Relaxed structures: Fm-3m Tl2PtCl6(111) on P63/mmc MoSe2(0001)

1 cell of Tl2PtCl6(111) on 4 of MoSe2(0001), with [1-10] along [11-20]; the film is strained by −3.5% and −3.5% in the plane and +2.6% along its normal. The learned potential PET-MAD placed the film on the substrate, for up to three pairs of terminations. DFT then relaxed up to 6 Å on each side of the interface, with the rest of the substrate held and the rest of the film rigid, and the same atoms of each slab alone.

The interface (24 Cl, 16 Mo, 4 Pt, 32 Se and 8 Tl atoms), relaxed in r2SCAN+rVV10:
84
Lattice="6.6199 0 0 -3.31 5.733 0 0 0 60.48" pbc="T T F"
Se 1.66 0.955 7.1
Se 4.97 0.955 7.1
Se 0.005 3.822 7.1
Se 3.315 3.822 7.1
Mo 0.003 1.91 8.754
Mo 3.313 1.91 8.754
Mo -1.652 4.777 8.754
Mo 1.658 4.777 8.754
Se 1.657 0.954 10.403
Se 4.967 0.954 10.403
Se 0.002 3.821 10.403
Se 3.312 3.821 10.403
Se 0 1.911 13.688
Se 3.31 1.911 13.688
Se -1.655 4.777 13.688
Se 1.655 4.777 13.688
Mo 1.655 0.956 15.347
Mo 4.965 0.956 15.347
Mo 0 3.822 15.347
Mo 3.31 3.822 15.347
Se 0 1.911 17.007
Se 3.31 1.911 17.007
Se -1.655 4.777 17.007
Se 1.655 4.777 17.007
Se 1.655 0.956 20.251
Se 4.965 0.956 20.251
Se 0 3.822 20.251
Se 3.31 3.822 20.251
Mo 0 1.911 21.91
Mo 3.31 1.911 21.91
Mo -1.655 4.777 21.91
Mo 1.655 4.777 21.91
Se 1.655 0.956 23.57
Se 4.965 0.956 23.57
Se 0 3.822 23.57
Se 3.31 3.822 23.57
Se -0.004 1.874 26.829
Se 3.305 1.875 26.823
Se -1.66 4.741 26.828
Se 1.651 4.741 26.828
Mo 1.655 0.921 28.484
Mo 4.956 0.921 28.484
Mo -0.004 3.786 28.482
Mo 3.305 3.78 28.484
Se -0.005 1.874 30.138
Se 3.305 1.874 30.142
Se -1.66 4.74 30.139
Se 1.651 4.74 30.139
Cl 1.669 0.893 33.306
Cl 4.935 0.89 33.304
Tl -0.007 3.743 33.33
Cl 3.305 3.72 33.315
Pt 3.304 1.829 34.652
Cl 1.678 2.766 36.024
Cl 4.934 2.761 36.021
Cl -0.009 5.68 36.015
Tl 3.304 5.646 36.139
Tl 3.304 1.82 38.915
Cl 0.024 1.795 39.036
Cl -1.7 4.676 39.035
Cl 1.658 4.727 39.035
Pt 3.304 5.643 40.396
Cl 1.639 0.825 41.759
Cl 4.998 0.87 41.76
Cl 3.269 3.757 41.751
Tl -0.01 3.729 41.877
Tl 3.304 5.642 44.657
Cl 1.61 2.765 44.777
Cl 4.968 2.816 44.778
Cl 0.024 5.617 44.779
Pt -0.006 3.732 46.139
Cl -0.041 1.846 47.494
Cl 1.639 4.647 47.502
Cl -1.622 4.692 47.503
Tl 3.3 1.819 47.62
Tl -0.006 3.729 50.429
Cl 1.672 0.879 50.584
Cl 4.926 0.878 50.569
Cl 3.302 3.695 50.581
Pt 3.308 1.814 51.956
Cl 1.68 2.755 53.317
Cl 4.944 2.754 53.307
Tl 3.316 5.635 53.276
Cl 0 5.661 53.306

The strained slab of Fm-3m Tl2PtCl6(111) alone (24 Cl, 4 Pt and 8 Tl atoms), relaxed in r2SCAN+rVV10:
36
Lattice="6.6199 0 0 -3.31 5.733 0 0 0 33.6" pbc="T T F"
Cl 1.664 0.862 6.795
Cl 4.922 0.859 6.784
Cl 3.295 3.683 6.792
Tl -0.013 3.712 6.881
Pt 3.299 1.8 8.138
Cl 1.68 2.738 9.522
Cl 4.927 2.733 9.514
Cl -0.01 5.657 9.515
Tl 3.302 5.62 9.633
Tl 3.306 1.794 12.448
Cl 0.026 1.769 12.569
Cl -1.698 4.65 12.568
Cl 1.66 4.702 12.569
Pt 3.306 5.617 13.929
Cl 1.641 0.8 15.293
Cl 5 0.844 15.294
Cl 3.271 3.732 15.285
Tl -0.008 3.704 15.41
Tl 3.306 5.616 18.191
Cl 1.612 2.739 18.311
Cl 4.97 2.791 18.311
Cl 0.026 5.591 18.312
Pt -0.004 3.706 19.672
Cl -0.039 1.821 21.027
Cl 1.642 4.622 21.036
Cl -1.62 4.666 21.037
Tl 3.302 1.793 21.153
Tl -0.004 3.704 23.963
Cl 1.675 0.853 24.117
Cl 4.929 0.852 24.102
Cl 3.304 3.67 24.115
Pt 3.31 1.789 25.489
Cl 4.946 2.729 26.84
Cl 0.002 5.636 26.84
Tl 3.319 5.61 26.81
Cl 1.682 2.729 26.851
